Relaxed structures from a DFT study of these cases:
- HfI4 adsorbed on a full inhibitor layer of ethanol (bound by EtOH → C2H5O* + ½ H2; 6.7 per nm²) on bare W(110)
- the reaction [C2H5O]* + HfI4 → I* + [C2H5O]HfI3 at a full inhibitor layer of ethanol (bound by EtOH → C2H5O* + ½ H2; 6.7 per nm²) on bare W(110)
- HfI4 adsorbed on a full inhibitor layer of ethanol (bound by EtOH → C2H5O* + ½ H2; 6.7 per nm²), less one molecule per cell, on bare W(110)
- the reaction HfI4 → HfI3* + I* at a full inhibitor layer of ethanol (bound by EtOH → C2H5O* + ½ H2; 6.7 per nm²), less one molecule per cell, on bare W(110)
- the reaction [C2H5O]* + HfI4 → I* + [C2H5O]HfI3 at a full inhibitor layer of ethanol (bound by EtOH → C2H5O* + ½ H2; 6.7 per nm²), less one molecule per cell, on bare W(110)

They can include metastable forms and reference structures, such as a clean host or a free molecule. Learned potentials proposed many of the starting structures, and made any amorphous part.

A slab (C20H50HfI4O10W84), relaxed in r2SCAN+rVV10 with the first 42 atoms held:
169
Lattice="12.9382 0 0 -5.9863 11.47 0 0 0 30" pbc="T T F"
W 3.862 0.273 6
W 11.586 0.819 6
W 6.373 1.365 6
W 1.159 1.912 6
W 8.883 2.458 6
W 3.669 3.004 6
W -1.545 3.55 6
W 6.179 4.096 6
W 0.965 4.643 6
W 8.69 5.189 6
W 3.476 5.735 6
W -1.738 6.281 6
W 5.986 6.827 6
W 0.772 7.374 6
W 8.497 7.92 6
W 3.283 8.466 6
W -1.931 9.012 6
W 5.793 9.558 6
W 0.579 10.104 6
W -4.635 10.651 6
W 3.09 11.197 6
W 0 0 8.235
W 7.724 0.546 8.235
W 2.51 1.092 8.235
W 10.235 1.639 8.235
W 5.021 2.185 8.235
W -0.193 2.731 8.235
W 7.531 3.277 8.235
W 2.317 3.823 8.235
W 10.042 4.37 8.235
W 4.828 4.916 8.235
W -0.386 5.462 8.235
W 7.338 6.008 8.235
W 2.124 6.554 8.235
W -3.09 7.101 8.235
W 4.635 7.647 8.235
W -0.579 8.193 8.235
W 7.145 8.739 8.235
W 1.931 9.285 8.235
W -3.283 9.832 8.235
W 4.441 10.378 8.235
W -0.772 10.924 8.235
W 8.888 2.463 10.447
W 3.863 0.268 10.488
W 11.577 0.808 10.48
W 6.376 1.377 10.465
W 1.159 1.916 10.467
W 3.666 3.011 10.496
W -1.548 3.548 10.473
W 6.194 4.108 10.455
W 0.96 4.645 10.48
W 8.697 5.198 10.476
W 3.484 5.752 10.49
W -1.73 6.294 10.464
W 5.989 6.837 10.475
W 0.765 7.378 10.473
W 8.502 7.91 10.476
W 3.284 8.468 10.474
W -1.931 9.011 10.48
W 5.769 9.527 10.524
W 0.57 10.089 10.465
W -4.637 10.644 10.461
W 3.09 11.182 10.482
W 7.714 0.565 12.523
W 10.041 4.38 12.547
W 0.06 0.059 12.608
W 2.422 1.022 12.64
W 5.112 2.211 12.642
W -0.279 2.7 12.635
W 4.814 4.929 12.598
W 2.176 6.512 12.597
W 7.121 8.68 12.612
W -3.211 9.843 12.645
W 10.237 1.673 12.689
W 7.488 3.285 12.683
W 2.344 3.749 12.704
W -0.354 5.464 12.685
W 7.342 6.03 12.656
W -3.086 7.116 12.688
W -0.541 8.143 12.653
W 1.923 9.298 12.685
W 4.303 10.377 12.727
W -0.806 10.953 12.679
W 4.646 7.681 12.89
O 3.125 5.169 14.087
O 6.503 10.147 14.102
O 10.178 0.325 14.315
O 5.012 0.902 14.283
O 2.588 2.343 14.28
O -0.087 4.059 14.304
O 7.324 4.655 14.337
O -3.472 8.536 14.323
O 0.664 8.793 14.336
O 4.758 7.716 14.819
H 8.228 0.084 14.96
H 0.848 1.695 15.143
H 10.998 3.659 15.1
H 1.104 6.946 15.129
H 6.781 1.457 15.176
H 9.186 4.451 15.205
H -1.661 8.674 15.296
H -4.837 10.674 15.264
C 9.245 0.202 15.383
C 8.208 4.901 15.432
H 6.722 7.51 15.39
C 7.103 10.256 15.417
C 5.77 1.132 15.469
C 1.822 2.092 15.461
C -0.923 3.89 15.454
C 3.086 5.253 15.534
H 8.371 5.979 15.505
C 0.886 7.965 15.481
C -2.725 8.81 15.513
H 5.011 4.298 15.593
H 5.733 6.099 15.611
H 2.922 0.292 15.733
H 9.13 2.301 15.736
H -1.24 5.981 15.738
C 5.722 7.184 15.709
H 0.151 10.515 15.725
H 2.061 5.022 15.835
H 3.295 6.296 15.766
H 2.927 8.55 15.829
H 7.221 9.247 15.808
H -2.862 9.865 15.763
H 3.465 10.734 15.903
H 12.158 0.641 15.977
H 5.311 1.971 15.998
H -0.575 3.011 16.007
H 1.643 3.037 15.978
H -0.057 7.906 16.036
C 4.091 4.339 16.184
C 9.314 1.389 16.308
H 3.721 3.326 16.278
C -0.918 5.118 16.326
C -0.169 11.365 16.331
C 2.524 1.097 16.35
C 1.984 8.486 16.375
C 6.301 11.102 16.367
H -3.022 6.893 16.461
H 5.317 10.674 16.543
H 7.315 3.327 16.605
C 7.651 4.356 16.731
H 0.075 5.324 16.732
C -3.161 7.95 16.677
H 10.291 1.468 16.786
H 1.732 9.462 16.788
H -1.143 11.138 16.767
H 3.361 1.536 16.898
H -4.211 8.119 16.93
H 1.827 0.684 17.078
H 8.555 1.305 17.089
H 6.807 4.945 17.087
C 5.447 7.588 17.143
H 6.526 0.033 17.151
H 4.338 4.707 17.183
H -1.606 4.983 17.165
H 2.115 7.795 17.213
H 5.392 8.672 17.248
H 6.825 11.15 17.326
H 8.426 4.37 17.503
H 4.506 7.168 17.503
H -2.558 8.2 17.555
H 6.249 7.224 17.791
I 1.273 3.395 19.182
I 5.535 2.431 19.417
I -3.412 10.689 19.819
Hf 3.099 1.797 20.327
I 3.034 2.185 22.961

A slab (C20H50HfI4O10W84), relaxed in r2SCAN+rVV10 with the first 42 atoms held:
169
Lattice="12.9382 0 0 -5.9863 11.47 0 0 0 30" pbc="T T F"
W 3.862 0.273 6
W 11.586 0.819 6
W 6.373 1.365 6
W 1.159 1.912 6
W 8.883 2.458 6
W 3.669 3.004 6
W -1.545 3.55 6
W 6.179 4.096 6
W 0.965 4.643 6
W 8.69 5.189 6
W 3.476 5.735 6
W -1.738 6.281 6
W 5.986 6.827 6
W 0.772 7.374 6
W 8.497 7.92 6
W 3.283 8.466 6
W -1.931 9.012 6
W 5.793 9.558 6
W 0.579 10.104 6
W -4.635 10.651 6
W 3.09 11.197 6
W 0 0 8.235
W 7.724 0.546 8.235
W 2.51 1.092 8.235
W 10.235 1.639 8.235
W 5.021 2.185 8.235
W -0.193 2.731 8.235
W 7.531 3.277 8.235
W 2.317 3.823 8.235
W 10.042 4.37 8.235
W 4.828 4.916 8.235
W -0.386 5.462 8.235
W 7.338 6.008 8.235
W 2.124 6.554 8.235
W -3.09 7.101 8.235
W 4.635 7.647 8.235
W -0.579 8.193 8.235
W 7.145 8.739 8.235
W 1.931 9.285 8.235
W -3.283 9.832 8.235
W 4.441 10.378 8.235
W -0.772 10.924 8.235
W 8.888 2.463 10.447
W 3.863 0.268 10.489
W 11.577 0.808 10.48
W 6.376 1.377 10.466
W 1.159 1.916 10.466
W 3.666 3.01 10.497
W -1.548 3.549 10.473
W 6.193 4.107 10.457
W 0.96 4.646 10.479
W 8.696 5.197 10.476
W 3.484 5.753 10.488
W -1.731 6.295 10.463
W 5.989 6.837 10.476
W 0.765 7.378 10.472
W 8.502 7.91 10.476
W 3.285 8.468 10.473
W -1.932 9.01 10.479
W 5.77 9.528 10.523
W 0.571 10.088 10.466
W -4.637 10.645 10.461
W 3.091 11.182 10.482
W 7.718 0.564 12.523
W 10.041 4.381 12.546
W 0.062 0.061 12.607
W 2.423 1.024 12.639
W 5.113 2.207 12.647
W -0.278 2.704 12.635
W 4.814 4.927 12.598
W 2.176 6.513 12.595
W 7.121 8.68 12.61
W -3.211 9.844 12.645
W 10.239 1.674 12.689
W 7.488 3.283 12.684
W 2.341 3.753 12.702
W -0.357 5.466 12.685
W 7.341 6.028 12.658
W -3.088 7.116 12.688
W -0.541 8.144 12.652
W 1.925 9.297 12.685
W 4.306 10.376 12.728
W -0.803 10.949 12.68
W 4.645 7.68 12.889
O 3.121 5.169 14.086
O 6.494 10.148 14.095
O 10.179 0.326 14.315
O 5.019 0.889 14.288
O 2.594 2.344 14.279
O -0.092 4.067 14.306
O 7.331 4.65 14.338
O -3.468 8.536 14.323
O 0.668 8.792 14.336
O 4.761 7.709 14.818
H 8.226 0.088 14.958
H 0.849 1.697 15.134
H 10.998 3.644 15.1
H 1.112 6.942 15.12
H 6.784 1.453 15.188
H 9.192 4.438 15.208
H -1.651 8.635 15.29
H -4.845 10.649 15.267
C 9.243 0.203 15.381
C 8.215 4.893 15.434
H 6.723 7.486 15.387
C 7.09 10.244 15.414
C 5.774 1.123 15.476
C 1.822 2.091 15.457
C -0.928 3.896 15.455
C 3.084 5.248 15.532
H 8.383 5.971 15.506
C 0.892 7.96 15.477
C -2.71 8.811 15.506
H 4.999 4.274 15.57
H 5.724 6.084 15.61
H 2.909 0.283 15.73
H 9.132 2.3 15.741
H -1.285 5.983 15.72
C 5.721 7.169 15.707
H -2.809 9.876 15.732
H 0.154 10.506 15.741
H 2.059 5.018 15.836
H 3.295 6.288 15.769
H 2.934 8.544 15.827
H 7.192 9.231 15.799
H 3.46 10.732 15.899
H 12.162 0.637 15.982
H 5.307 1.962 16
H -0.566 3.029 16.017
H 1.643 3.035 15.976
H -0.049 7.896 16.033
C 4.089 4.328 16.176
C 2.519 1.093 16.347
C 9.314 1.387 16.31
H 3.711 3.32 16.282
C -0.947 5.132 16.316
C -0.164 11.359 16.343
C 1.99 8.479 16.372
C 6.296 11.094 16.367
H -3.062 6.926 16.499
H 5.308 10.675 16.543
H 7.314 3.323 16.605
C 7.654 4.351 16.732
H 0.041 5.359 16.721
C -3.171 7.992 16.69
H 10.291 1.462 16.788
H 1.739 9.455 16.786
H -1.138 11.136 16.781
H 3.359 1.526 16.892
H -4.214 8.197 16.938
H 1.82 0.686 17.076
H 8.555 1.302 17.091
H 6.81 4.943 17.084
C 5.449 7.575 17.141
H 6.531 0.029 17.162
H 4.355 4.7 17.168
H -1.633 4.991 17.156
H 2.122 7.787 17.21
H 5.402 8.659 17.246
H 6.821 11.132 17.326
H 8.426 4.363 17.506
H 4.505 7.162 17.501
H -2.561 8.244 17.562
H 6.249 7.205 17.79
I 1.277 3.433 19.163
I 5.53 2.435 19.416
I -3.446 10.724 19.846
Hf 3.087 1.833 20.329
I 3.024 2.249 22.959

A slab (C20H50HfI4O10W84), relaxed in r2SCAN+rVV10 with the first 42 atoms held:
169
Lattice="12.9382 0 0 -5.9863 11.47 0 0 0 30" pbc="T T F"
W 3.862 0.273 6
W 11.586 0.819 6
W 6.373 1.365 6
W 1.159 1.912 6
W 8.883 2.458 6
W 3.669 3.004 6
W -1.545 3.55 6
W 6.179 4.096 6
W 0.965 4.643 6
W 8.69 5.189 6
W 3.476 5.735 6
W -1.738 6.281 6
W 5.986 6.827 6
W 0.772 7.374 6
W 8.497 7.92 6
W 3.283 8.466 6
W -1.931 9.012 6
W 5.793 9.558 6
W 0.579 10.104 6
W -4.635 10.651 6
W 3.09 11.197 6
W 0 0 8.235
W 7.724 0.546 8.235
W 2.51 1.092 8.235
W 10.235 1.639 8.235
W 5.021 2.185 8.235
W -0.193 2.731 8.235
W 7.531 3.277 8.235
W 2.317 3.823 8.235
W 10.042 4.37 8.235
W 4.828 4.916 8.235
W -0.386 5.462 8.235
W 7.338 6.008 8.235
W 2.124 6.554 8.235
W -3.09 7.101 8.235
W 4.635 7.647 8.235
W -0.579 8.193 8.235
W 7.145 8.739 8.235
W 1.931 9.285 8.235
W -3.283 9.832 8.235
W 4.441 10.378 8.235
W -0.772 10.924 8.235
W 3.281 8.456 10.431
W 3.871 0.31 10.468
W 11.585 0.821 10.472
W 6.38 1.384 10.466
W 1.159 1.898 10.467
W 8.881 2.447 10.488
W 3.672 3.023 10.473
W -1.537 3.554 10.467
W 6.187 4.085 10.477
W 0.978 4.658 10.474
W 8.692 5.18 10.467
W 3.494 5.756 10.506
W -1.731 6.292 10.494
W 5.995 6.83 10.474
W 0.765 7.384 10.454
W 8.5 7.907 10.478
W -1.93 9.019 10.484
W 5.793 9.544 10.503
W 0.588 10.117 10.479
W -4.638 10.652 10.487
W 3.081 11.195 10.464
W 4.331 10.338 12.548
W -0.743 10.997 12.535
W 2.475 1.083 12.603
W 10.307 1.689 12.627
W -0.137 2.72 12.566
W 7.505 3.314 12.642
W 4.816 4.939 12.609
W 2.111 6.582 12.6
W -3.126 7.086 12.615
W 7.128 8.699 12.643
W 1.898 9.308 12.64
W -3.186 9.841 12.596
W 2.289 3.791 12.666
W 10.097 4.325 12.657
W -0.377 5.503 12.693
W 7.354 6.047 12.667
W 0.047 0.008 12.781
W 7.741 0.62 12.816
W 5.026 2.194 12.802
W -0.524 8.154 12.757
W 4.657 7.737 12.855
O 11.02 0.158 14.041
O 3.16 5.22 14.022
O -2.272 8.314 14.137
O 7.097 4.703 14.336
O -1.699 5.052 14.333
O 7.194 10.014 14.323
O 0.727 8.963 14.377
H -1.479 11.085 14.613
O 7.978 0.678 14.736
O 4.796 1.666 14.712
O 4.605 7.856 14.788
H -3.868 10.55 14.996
H -1.079 3.234 15.078
H 8.949 4.664 15.203
H 2.368 8.018 15.192
H -4.366 8.864 15.236
H 6.079 0.151 15.29
C 5.018 0.395 15.265
H 8.105 6.194 15.313
C -4.704 9.893 15.299
C -1.492 4.185 15.447
C 7.975 5.112 15.402
C 4.799 11.228 15.422
I 1.683 2.226 15.497
H 5.212 4.595 15.511
C 3.175 5.324 15.452
C 1.328 8.229 15.462
H 3.747 10.942 15.48
H 6.903 2.221 15.553
H 8.653 2.414 15.557
H 0.811 7.268 15.583
H 6.444 8.143 15.639
C -2.014 8.304 15.57
H 5.419 10.352 15.585
C 7.846 1.685 15.718
H 3.338 6.371 15.694
H -0.977 8.007 15.686
H 2.183 5.042 15.801
H 5.802 6.524 15.774
C 5.526 7.578 15.821
H 10.471 3.94 15.887
H -2.108 9.337 15.908
H 4.098 3.396 15.984
H 0.36 5.061 16.023
H -2.809 6.365 16.008
C 4.271 4.487 16.062
H 12.138 1.224 16.227
H 10.443 1.709 16.274
C 11.122 0.866 16.383
C -2.858 7.374 16.407
C -0.592 4.794 16.48
H -3.9 7.668 16.507
H 3.338 0.163 16.649
H 1.804 10 16.555
C 4.423 0.258 16.655
C 1.304 9.048 16.729
C -5.123 10.223 16.711
C 7.51 4.766 16.804
H -5.42 11.263 16.817
H 7.086 3.767 16.865
H -1.013 5.689 16.937
C 7.897 1.124 17.127
H 4.485 4.822 17.084
H 0.285 9.249 17.064
H 7 9.589 17.059
H 4.713 1.142 17.237
H 6.768 5.465 17.19
C 4.949 7.921 17.182
H 4.652 8.972 17.227
H -1.143 10.874 17.188
H 8.763 0.48 17.269
H -0.407 4.069 17.274
H 7.004 0.547 17.364
H 11.052 0.494 17.408
H 4.069 7.319 17.415
H -2.428 7.366 17.414
H -4.27 10.059 17.376
H 8.372 4.804 17.477
H 1.826 8.517 17.529
H 7.965 1.938 17.851
Hf 2.856 3.014 17.987
H 5.691 7.739 17.964
I 1.942 5.383 18.92
I 5.201 2.907 19.383
I 1.373 1.334 19.473

A slab (C20H50HfI4O10W84), relaxed in r2SCAN+rVV10 with the first 42 atoms held:
169
Lattice="12.9382 0 0 -5.9863 11.47 0 0 0 30" pbc="T T F"
W 3.862 0.273 6
W 11.586 0.819 6
W 6.373 1.365 6
W 1.159 1.912 6
W 8.883 2.458 6
W 3.669 3.004 6
W -1.545 3.55 6
W 6.179 4.096 6
W 0.965 4.643 6
W 8.69 5.189 6
W 3.476 5.735 6
W -1.738 6.281 6
W 5.986 6.827 6
W 0.772 7.374 6
W 8.497 7.92 6
W 3.283 8.466 6
W -1.931 9.012 6
W 5.793 9.558 6
W 0.579 10.104 6
W -4.635 10.651 6
W 3.09 11.197 6
W 0 0 8.235
W 7.724 0.546 8.235
W 2.51 1.092 8.235
W 10.235 1.639 8.235
W 5.021 2.185 8.235
W -0.193 2.731 8.235
W 7.531 3.277 8.235
W 2.317 3.823 8.235
W 10.042 4.37 8.235
W 4.828 4.916 8.235
W -0.386 5.462 8.235
W 7.338 6.008 8.235
W 2.124 6.554 8.235
W -3.09 7.101 8.235
W 4.635 7.647 8.235
W -0.579 8.193 8.235
W 7.145 8.739 8.235
W 1.931 9.285 8.235
W -3.283 9.832 8.235
W 4.441 10.378 8.235
W -0.772 10.924 8.235
W 3.893 0.299 10.44
W 11.594 0.828 10.476
W 6.384 1.387 10.462
W 1.159 1.897 10.453
W 8.88 2.443 10.494
W 3.663 3.018 10.478
W -1.556 3.56 10.452
W 6.178 4.086 10.487
W 0.982 4.655 10.485
W 8.68 5.174 10.465
W 3.482 5.747 10.53
W -1.74 6.284 10.483
W 5.99 6.833 10.474
W 0.764 7.378 10.46
W 8.5 7.901 10.482
W 3.268 8.45 10.46
W -1.931 9.016 10.474
W 5.801 9.555 10.503
W 0.596 10.124 10.468
W -4.635 10.652 10.485
W 3.094 11.201 10.457
W -0.714 10.988 12.531
W 2.506 1.041 12.55
W 10.313 1.674 12.638
W -0.146 2.704 12.55
W 4.794 4.951 12.616
W -3.142 7.058 12.61
W 7.14 8.699 12.649
W 1.94 9.326 12.598
W -3.171 9.851 12.603
W 4.355 10.343 12.555
W 7.495 3.311 12.655
W 2.286 3.831 12.685
W 10.087 4.318 12.663
W -0.42 5.475 12.664
W 7.356 6.035 12.684
W 1.994 6.589 12.733
W -0.549 8.181 12.675
W 7.735 0.59 12.835
W 5.022 2.19 12.827
W 4.684 7.736 12.837
W -5.941 11.445 12.844
O 3.136 5.235 14.047
O 11.048 0.162 14.067
O -2.304 8.344 14.075
O 7.17 4.665 14.345
O -1.734 5.127 14.328
O 1.285 8.148 14.251
O 7.197 9.975 14.365
O 4.762 1.833 14.715
O 7.911 0.587 14.755
O 4.623 7.851 14.77
I 1.417 2.153 14.914
H -3.825 10.428 14.992
H 3.918 0.026 15.106
H -1.186 3.363 15.229
H 8.943 4.243 15.264
H -4.43 8.797 15.339
C -4.7 9.85 15.337
H 5.66 0.111 15.387
C 8.084 4.899 15.433
H 8.441 5.929 15.351
H -0.81 7.918 15.393
C -1.814 8.341 15.445
H 2.811 8.895 15.404
H 1.307 9.837 15.426
C 4.8 11.254 15.449
C 4.717 0.672 15.506
C -1.438 4.387 15.521
H 5.174 4.552 15.498
C 3.168 5.321 15.502
C 1.723 8.827 15.474
H 3.749 10.966 15.486
H 0.431 5.377 15.554
H 6.459 8.1 15.638
H 5.422 10.384 15.644
H 6.811 2.035 15.696
H 3.314 6.376 15.71
H 5.793 6.484 15.748
H -1.73 9.39 15.746
C 7.745 1.481 15.83
H 8.554 2.22 15.786
C 5.534 7.542 15.809
H 2.192 5.008 15.867
H 3.975 3.419 16.09
H 10.595 4.335 16.136
C 4.253 4.467 16.08
H -2.704 6.503 16.094
H 10.409 1.755 16.244
H 12.101 1.268 16.307
C -0.314 5.043 16.279
C 11.078 0.91 16.404
C -2.608 7.528 16.441
H -3.595 7.922 16.668
C -5.082 10.31 16.725
H -5.354 11.363 16.743
C 7.51 4.658 16.816
H 1.619 7.1 16.798
C 1.341 8.152 16.771
H 6.985 3.707 16.887
H -0.639 5.909 16.851
C 4.444 0.972 16.967
H 0.156 4.34 16.973
H 0.281 8.232 17.011
H 3.449 1.403 17.103
H 4.455 4.785 17.105
H 6.821 5.442 17.128
H 7.032 9.726 17.139
H 6.957 0.024 17.226
C 7.766 0.753 17.162
C 4.966 7.879 17.176
H 4.682 8.933 17.236
H 8.706 0.226 17.315
H 10.95 0.557 17.431
H 5.173 1.671 17.38
H 4.085 7.281 17.417
H -2.044 7.517 17.379
H -4.218 10.19 17.385
H 8.337 4.643 17.533
H 4.491 0.049 17.552
H 1.889 8.652 17.574
H 5.717 7.686 17.947
H 7.641 1.466 17.982
I 0.75 1.898 19.302
Hf 2.291 4.036 19.81
I 4.946 3.778 20.115
I 1.124 6.416 20.17

A slab (C20H50O10W84), relaxed in r2SCAN+rVV10 with the first 42 atoms held:
164
Lattice="12.9382 0 0 -5.9863 11.47 0 0 0 25" pbc="T T F"
W 3.862 0.273 6
W 11.586 0.819 6
W 6.373 1.365 6
W 1.159 1.912 6
W 8.883 2.458 6
W 3.669 3.004 6
W -1.545 3.55 6
W 6.179 4.096 6
W 0.965 4.643 6
W 8.69 5.189 6
W 3.476 5.735 6
W -1.738 6.281 6
W 5.986 6.827 6
W 0.772 7.374 6
W 8.497 7.92 6
W 3.283 8.466 6
W -1.931 9.012 6
W 5.793 9.558 6
W 0.579 10.104 6
W -4.635 10.651 6
W 3.09 11.197 6
W 0 0 8.235
W 7.724 0.546 8.235
W 2.51 1.092 8.235
W 10.235 1.639 8.235
W 5.021 2.185 8.235
W -0.193 2.731 8.235
W 7.531 3.277 8.235
W 2.317 3.823 8.235
W 10.042 4.37 8.235
W 4.828 4.916 8.235
W -0.386 5.462 8.235
W 7.338 6.008 8.235
W 2.124 6.554 8.235
W -3.09 7.101 8.235
W 4.635 7.647 8.235
W -0.579 8.193 8.235
W 7.145 8.739 8.235
W 1.931 9.285 8.235
W -3.283 9.832 8.235
W 4.441 10.378 8.235
W -0.772 10.924 8.235
W 6.367 1.38 10.449
W 8.885 2.463 10.448
W 3.872 0.303 10.476
W 11.589 0.81 10.483
W 1.169 1.912 10.467
W 3.669 3.02 10.525
W -1.544 3.541 10.467
W 6.18 4.112 10.487
W 0.967 4.653 10.487
W 8.689 5.193 10.453
W 3.487 5.756 10.508
W -1.729 6.294 10.475
W 5.988 6.837 10.46
W 0.757 7.368 10.472
W 8.487 7.89 10.485
W 3.277 8.461 10.48
W -1.942 9.011 10.473
W 5.785 9.533 10.516
W 0.566 10.086 10.453
W -4.627 10.65 10.463
W 3.098 11.199 10.46
W 0.105 0.048 12.64
W 7.676 0.548 12.553
W 2.503 1.011 12.646
W -0.255 2.671 12.625
W 7.563 3.272 12.566
W 10.022 4.359 12.569
W 4.883 5.024 12.6
W -3.074 7.036 12.593
W 7.133 8.721 12.625
W 1.924 9.351 12.604
W -3.155 9.832 12.636
W -0.742 10.968 12.562
W 10.23 1.652 12.701
W 2.325 3.807 12.671
W -0.394 5.392 12.692
W 2.057 6.573 12.677
W -0.543 8.109 12.737
W 4.307 10.406 12.684
W 4.634 7.741 12.849
W 7.359 6.026 12.875
W 5.177 2.169 12.951
O 3.15 5.208 14.021
O -2.374 8.34 14.106
O 2.64 2.398 14.225
O 1.16 8.159 14.189
O 6.766 10.124 14.213
O 10.365 0.285 14.324
O -0.132 3.99 14.331
O 7.437 5.945 14.818
O 4.427 7.971 14.773
O 5.319 2.1 14.851
H 10.888 3.815 15.076
H 2.528 11.375 15.134
H 1.004 1.659 15.195
H -4.485 10.76 15.182
H 7.058 1.17 15.363
C -1.008 3.702 15.421
C 7.529 10.221 15.42
C 9.547 0.093 15.47
C 1.96 2.129 15.458
H 9.251 5.241 15.471
C 3.024 5.356 15.452
H -3.69 7.72 15.549
C -2.63 7.99 15.478
C 1.374 8.716 15.508
H 0.883 9.697 15.511
H 7.923 4.092 15.552
H 3.105 6.425 15.635
H 2.45 8.865 15.608
H -0.887 2.647 15.684
H 2.014 5.026 15.708
C 8.178 5.153 15.708
H -2.047 7.086 15.678
H 7.807 9.207 15.729
H 3.206 0.418 15.757
C 6.07 1.378 15.793
H 5.08 4.857 15.787
H 6.129 8.364 15.828
H 9.264 2.176 15.907
H 1.742 3.079 15.948
H 5.607 6.714 15.891
C 5.243 7.738 15.908
H 5.578 0.406 15.957
H 3.984 3.524 16.036
H 3.899 10.645 15.96
H 12.472 0.455 16.202
C 4.094 4.591 16.176
H -1.296 9.527 16.183
H -0.787 5.639 16.307
C 2.776 1.225 16.352
C 9.603 1.268 16.414
C -2.277 9.113 16.423
H -3.002 9.92 16.369
H -0.22 7.646 16.489
C 6.75 10.914 16.511
C -0.741 4.593 16.608
C 0.84 7.843 16.616
H 1.358 6.889 16.677
H 5.831 10.376 16.738
H 10.614 1.431 16.788
H 3.591 1.755 16.835
H 6.779 3.048 16.967
H 0.243 4.407 17.046
H 2.137 0.801 17.129
C 6.233 2.116 17.11
C 7.917 5.562 17.146
H 4.064 4.829 17.244
C 4.525 8.027 17.215
H 8.951 1.085 17.271
H 8.168 6.615 17.299
H 4.152 9.053 17.262
H -1.495 4.42 17.381
H 6.867 5.424 17.413
H 3.678 7.359 17.381
H -2.253 8.738 17.449
H -5.59 10.963 17.424
H 5.277 2.353 17.576
H 0.973 8.365 17.568
H 6.796 1.492 17.807
H 8.525 4.96 17.827
H 5.225 7.889 18.043

A slab (C20H50HfI4O10W84), relaxed in r2SCAN+rVV10 with the first 42 atoms held:
169
Lattice="12.9382 0 0 -5.9863 11.47 0 0 0 30" pbc="T T F"
W 3.862 0.273 6
W 11.586 0.819 6
W 6.373 1.365 6
W 1.159 1.912 6
W 8.883 2.458 6
W 3.669 3.004 6
W -1.545 3.55 6
W 6.179 4.096 6
W 0.965 4.643 6
W 8.69 5.189 6
W 3.476 5.735 6
W -1.738 6.281 6
W 5.986 6.827 6
W 0.772 7.374 6
W 8.497 7.92 6
W 3.283 8.466 6
W -1.931 9.012 6
W 5.793 9.558 6
W 0.579 10.104 6
W -4.635 10.651 6
W 3.09 11.197 6
W 0 0 8.235
W 7.724 0.546 8.235
W 2.51 1.092 8.235
W 10.235 1.639 8.235
W 5.021 2.185 8.235
W -0.193 2.731 8.235
W 7.531 3.277 8.235
W 2.317 3.823 8.235
W 10.042 4.37 8.235
W 4.828 4.916 8.235
W -0.386 5.462 8.235
W 7.338 6.008 8.235
W 2.124 6.554 8.235
W -3.09 7.101 8.235
W 4.635 7.647 8.235
W -0.579 8.193 8.235
W 7.145 8.739 8.235
W 1.931 9.285 8.235
W -3.283 9.832 8.235
W 4.441 10.378 8.235
W -0.772 10.924 8.235
W 3.861 0.274 10.444
W 11.6 0.82 10.487
W 6.372 1.378 10.459
W 1.166 1.896 10.499
W 8.885 2.462 10.456
W 3.667 3.016 10.49
W -1.538 3.542 10.466
W 6.205 4.145 10.452
W 0.976 4.649 10.5
W 8.695 5.2 10.462
W 3.489 5.75 10.506
W -1.725 6.3 10.478
W 5.991 6.834 10.462
W 0.762 7.368 10.484
W 8.48 7.887 10.484
W 3.263 8.447 10.467
W -1.939 9.007 10.468
W 5.784 9.548 10.493
W 0.568 10.089 10.471
W -4.63 10.66 10.479
W 3.085 11.206 10.464
W 5.072 2.167 12.543
W 7.668 0.493 12.637
W -0.225 2.729 12.642
W 7.561 3.312 12.588
W 10.039 4.395 12.554
W 4.901 4.992 12.6
W -3.036 7.08 12.646
W 7.126 8.727 12.604
W 1.919 9.32 12.611
W -3.234 9.904 12.559
W 4.347 10.354 12.565
W -0.797 10.948 12.599
W 2.491 1.073 12.7
W 10.211 1.699 12.675
W 2.41 3.78 12.715
W -0.36 5.393 12.667
W 2.099 6.542 12.709
W -0.605 8.179 12.748
W 0.067 0.034 12.784
W 4.666 7.734 12.833
W 7.384 6.017 12.93
O 11.125 0.116 14.07
O 3.228 5.17 14.082
O 1.206 8.1 14.189
O 7.299 9.899 14.335
O 2.628 2.373 14.365
O -0.181 4.077 14.356
O -1.979 7.803 14.38
O 4.451 7.87 14.762
I 8.375 1.95 14.944
O 7.43 6.017 14.856
H -3.644 10.126 14.898
H -2.109 4.086 15.117
H 0.947 1.583 15.244
H -2.242 5.937 15.179
H -4.396 8.539 15.219
C -4.577 9.616 15.245
H -1.219 2.608 15.337
C -1.116 3.691 15.375
H 5.493 4.754 15.375
C -1.739 6.869 15.436
H 2.643 8.859 15.431
H 3.795 10.874 15.45
C 4.87 11.076 15.407
C 1.787 2.239 15.515
H 4.539 3.277 15.539
C 3.385 5.098 15.518
H -0.669 6.654 15.464
C 1.567 8.69 15.474
H 1.055 9.655 15.518
H 5.405 10.135 15.468
H 1.37 3.216 15.734
H 6.216 8.259 15.713
H 4.985 1.045 15.866
C 4.622 4.312 15.868
H 2.475 4.664 15.936
H 9.029 5.24 15.875
H 3.466 6.127 15.856
C 5.292 7.706 15.887
H 6.531 0.225 15.967
H 7.535 4.333 16.006
C 7.942 5.35 15.981
H 5.582 6.663 15.956
H -1.355 10.091 16.04
H 12.304 0.859 16.407
C 5.616 0.438 16.52
C 11.276 0.524 16.53
H 2.93 0.705 16.476
H 10.63 1.394 16.627
H 1.605 6.82 16.559
C 2.525 1.688 16.708
H -3.33 7.548 16.698
C 1.224 7.836 16.671
C -4.884 10.067 16.655
H -5.032 11.141 16.705
C -0.707 4.129 16.773
H -0.247 5.117 16.766
C -2.26 7.369 16.762
H 4.785 4.334 16.949
H 0.158 7.792 16.864
C -1.045 10.633 16.94
H 3.336 2.339 17.033
H 7.156 9.578 17.034
H -1.783 8.293 17.077
H 4.255 9.161 17.139
H -0.007 3.432 17.235
H 7.73 7.119 17.236
C 4.637 8.14 17.186
C 7.601 6.037 17.297
H -4.052 9.806 17.313
H -1.593 4.17 17.411
H 1.832 1.579 17.547
H -2.095 6.616 17.537
H 3.811 7.483 17.462
H -0.359 10.008 17.514
H 5.234 11.433 17.468
H 6.574 5.838 17.604
H 1.699 8.278 17.55
H -1.924 10.825 17.558
O 5.963 1.221 17.656
H 5.373 8.092 17.993
H 8.259 5.659 18.082
I 9.028 2.656 19.189
Hf 6.455 1.849 19.319
I 4.797 3.863 20.025
I 0.216 11.237 21
